Relaxed structures from a DFT study of these cases:
- solid Ir(C5Me5)(allyl)(C2F5) (C2F5 has SMILES F[C-](F)C(F)(F)F); molecular crystal, 4 formula units per primitive cell
- gaseous Ir(C5Me5)(allyl)(C2F5) (C2F5 has SMILES F[C-](F)C(F)(F)F); 4 formula units per primitive cell

They can include metastable forms, forms that only their symmetry keeps from distorting, and reference structures, such as a clean host or a free molecule. Many lattices were held, and may come from another functional.

The crystal (IrC15H20F5), relaxed in rev-vdW-DF2 with the lattice free:
{"group": "P-1", "cell": {"a": 8.31, "b": 14.031, "c": 14.669, "alpha": 64.42, "beta": 76.87, "gamma": 88.7}, "sites": [["C", "2i", 0.0102, 0.1654, 0.8491], ["C", "2i", 0.0378, 0.9757, 0.7059], ["C", "2i", 0.0387, 0.7891, 0.2568], ["C", "2i", 0.0528, 0.4066, 0.3978], ["C", "2i", 0.1391, 0.9995, 0.2783], ["C", "2i", 0.1562, 0.9135, 0.4735], ["C", "2i", 0.1592, 0.5076, 0.1483], ["C", "2i", 0.2243, 0.4451, 0.3304], ["C", "2i", 0.2257, 0.9521, 0.3593], ["C", "2i", 0.2283, 0.1035, 0.0736], ["C", "2i", 0.2325, 0.2238, 0.3168], ["C", "2i", 0.2379, 0.6733, 0.8424], ["C", "2i", 0.2579, 0.033, 0.1781], ["C", "2i", 0.2728, 0.4911, 0.2184], ["C", "2i", 0.2776, 0.6973, 0.3836], ["C", "2i", 0.3102, 0.1895, 0.4025], ["C", "2i", 0.3248, 0.4709, 0.7176], ["C", "2i", 0.3342, 0.2494, 0.2149], ["C", "2i", 0.3602, 0.7152, 0.7335], ["C", "2i", 0.3684, 0.4153, 0.4796], ["C", "2i", 0.3693, 0.4492, 0.368], ["C", "2i", 0.3883, 0.7628, 0.1944], ["C", "2i", 0.3987, 0.955, 0.3104], ["C", "2i", 0.4172, 0.7358, 0.2952], ["C", "2i", 0.4183, 0.0051, 0.1991], ["C", "2i", 0.421, 0.9678, 0.881], ["C", "2i", 0.448, 0.5243, 0.1852], ["C", "2i", 0.4607, 0.407, 0.9247], ["C", "2i", 0.4675, 0.0818, 0.6323], ["C", "2i", 0.4932, 0.5021, 0.7211], ["F", "2i", 0.0308, 0.6787, 0.2833], ["F", "2i", 0.0328, 0.0603, 0.8842], ["F", "2i", 0.0873, 0.7151, 0.8386], ["F", "2i", 0.1066, 0.8223, 0.076], ["F", "2i", 0.1073, 0.2026, 0.6745], ["F", "2i", 0.1565, 0.2145, 0.8425], ["F", "2i", 0.2052, 0.566, 0.8873], ["F", "2i", 0.2627, 0.699, 0.6719], ["F", "2i", 0.2989, 0.6984, 0.9087], ["F", "2i", 0.3614, 0.8266, 0.7013], ["H", "2i", 0.0043, 0.5294, 0.5847], ["H", "2i", 0.0219, 0.8924, 0.4953], ["H", "2i", 0.0278, 0.6165, 0.6406], ["H", "2i", 0.0465, 0.899, 0.7019], ["H", "2i", 0.0509, 0.4488, 0.1867], ["H", "2i", 0.0527, 0.3384, 0.4727], ["H", "2i", 0.0914, 0.9694, 0.7699], ["H", "2i", 0.0957, 0.1124, 0.0772], ["H", "2i", 0.1056, 0.2479, 0.3254], ["H", "2i", 0.1128, 0.5871, 0.1256], ["H", "2i", 0.1146, 0.0365, 0.633], ["H", "2i", 0.1775, 0.9763, 0.4968], ["H", "2i", 0.1843, 0.6388, 0.3921], ["H", "2i", 0.2155, 0.844, 0.5195], ["H", "2i", 0.2226, 0.5023, 0.0764], ["H", "2i", 0.2289, 0.4639, 0.7859], ["H", "2i", 0.2369, 0.187, 0.4759], ["H", "2i", 0.2767, 0.0737, 0.0154], ["H", "2i", 0.2769, 0.2887, 0.1492], ["H", "2i", 0.2824, 0.3445, 0.5317], ["H", "2i", 0.2889, 0.5285, 0.6476], ["H", "2i", 0.2901, 0.1835, 0.0446], ["H", "2i", 0.296, 0.6933, 0.4567], ["H", "2i", 0.3044, 0.7108, 0.1851], ["H", "2i", 0.3249, 0.3931, 0.7159], ["H", "2i", 0.3266, 0.3985, 0.9324], ["H", "2i", 0.3278, 0.479, 0.5024], ["H", "2i", 0.3351, 0.0299, 0.8582], ["H", "2i", 0.3561, 0.0966, 0.6798], ["H", "2i", 0.3584, 0.8937, 0.8917], ["H", "2i", 0.4031, 0.1322, 0.4106], ["H", "2i", 0.43, 0.198, 0.2047], ["H", "2i", 0.4301, 0.0206, 0.611], ["H", "2i", 0.4397, 0.9551, 0.9572], ["H", "2i", 0.4639, 0.2387, 0.6984], ["H", "2i", 0.481, 0.4376, 0.9791], ["H", "2i", 0.4906, 0.845, 0.4404], ["H", "2i", 0.4916, 0.8046, 0.1268], ["H", "2i", 0.4923, 0.3978, 0.4937], ["H", "2i", 0.4945, 0.673, 0.0493], ["Ir", "2i", 0.2499, 0.8557, 0.2681], ["Ir", "2i", 0.4115, 0.3475, 0.2823]]}

A free molecule (15 C, 5 F, 20 H and 1 Ir atoms), relaxed in rev-vdW-DF2:
41
pbc="F F F"
H 2.839 -2.471 -1.101
H 1.298 -2.453 -1.993
H 1.386 -3.204 -0.385
H 2.529 0.356 -2.744
H 1.04 1.32 -2.899
H 0.976 -0.439 -3.106
H 1.058 -2.751 1.891
H 2.597 -1.965 2.291
H 1.105 -1.443 3.097
H 2.011 3.154 -0.106
H 0.281 3.245 0.302
H 0.78 2.966 -1.374
H 1.962 1.699 2.861
H 0.547 0.729 3.318
H 0.329 2.255 2.432
H -2.692 -2.111 -0.081
H -1.28 -2.931 0.769
H -2.177 1.05 2.123
H -3.254 0.409 0.777
H -1.292 -1.226 2.565
F -2.763 2.253 -0.986
F -3.16 1.502 -3.006
F -1.131 2.089 -2.447
F -3.28 -0.474 -1.324
F -1.513 -0.631 -2.658
C 1.745 -2.361 -0.993
C 1.445 0.371 -2.532
C 1.52 -1.783 2.137
C 1.017 2.728 -0.332
C 0.966 1.364 2.524
C -2.26 1.475 -1.984
C -1.841 -2.008 0.589
C -2.347 0.28 1.366
C -1.97 0.028 -1.495
C -1.856 -1.038 1.645
C 1.406 -1.047 -0.367
C 1.233 0.197 -1.062
C 1.309 -0.776 1.052
C 1.02 1.253 -0.084
C 1.068 0.635 1.222
Ir -0.648 -0.244 0.098

A free molecule (15 C, 5 F, 20 H and 1 Ir atoms), relaxed in rev-vdW-DF2:
41
pbc="F F F"
H 2.966 -0.322 2.227
H 3.242 0.705 0.8
H 3.014 -1.047 0.604
H 0.471 3.287 0.111
H 2.08 2.542 0.115
H 1.363 3.12 1.64
H 1.435 -2.77 1.24
H 0.83 -2.461 2.888
H -0.269 -3.074 1.629
H -1.987 2.618 2.103
H -2.956 1.645 0.979
H -1.79 2.832 0.351
H -2.472 -0.961 2.966
H -2.328 -2.091 1.604
H -3.208 -0.558 1.401
H -1.23 -2.061 -2.436
H -2.235 -2.238 -0.904
H -1.502 1.794 -2.224
H -0.777 0.453 -3.252
H -2.945 0.142 -1.036
F 3.116 -0.407 -3.336
F 2.83 0.844 -1.564
F 1.551 1.126 -3.322
F 0.678 -1.453 -3.179
F 1.98 -1.853 -1.425
C 2.688 -0.165 1.17
C 1.141 2.625 0.677
C 0.576 -2.396 1.814
C -1.961 2.083 1.138
C -2.331 -1.025 1.873
C 2.166 0.182 -2.557
C -1.676 -1.575 -1.571
C -1.259 0.731 -2.316
C 1.151 -0.855 -1.991
C -2.11 -0.21 -1.652
C 1.208 0.034 1.095
C 0.517 1.285 0.905
C 0.247 -0.99 1.426
C -0.889 1.04 1.145
C -1.055 -0.357 1.47
Ir -0.271 -0.217 -0.605
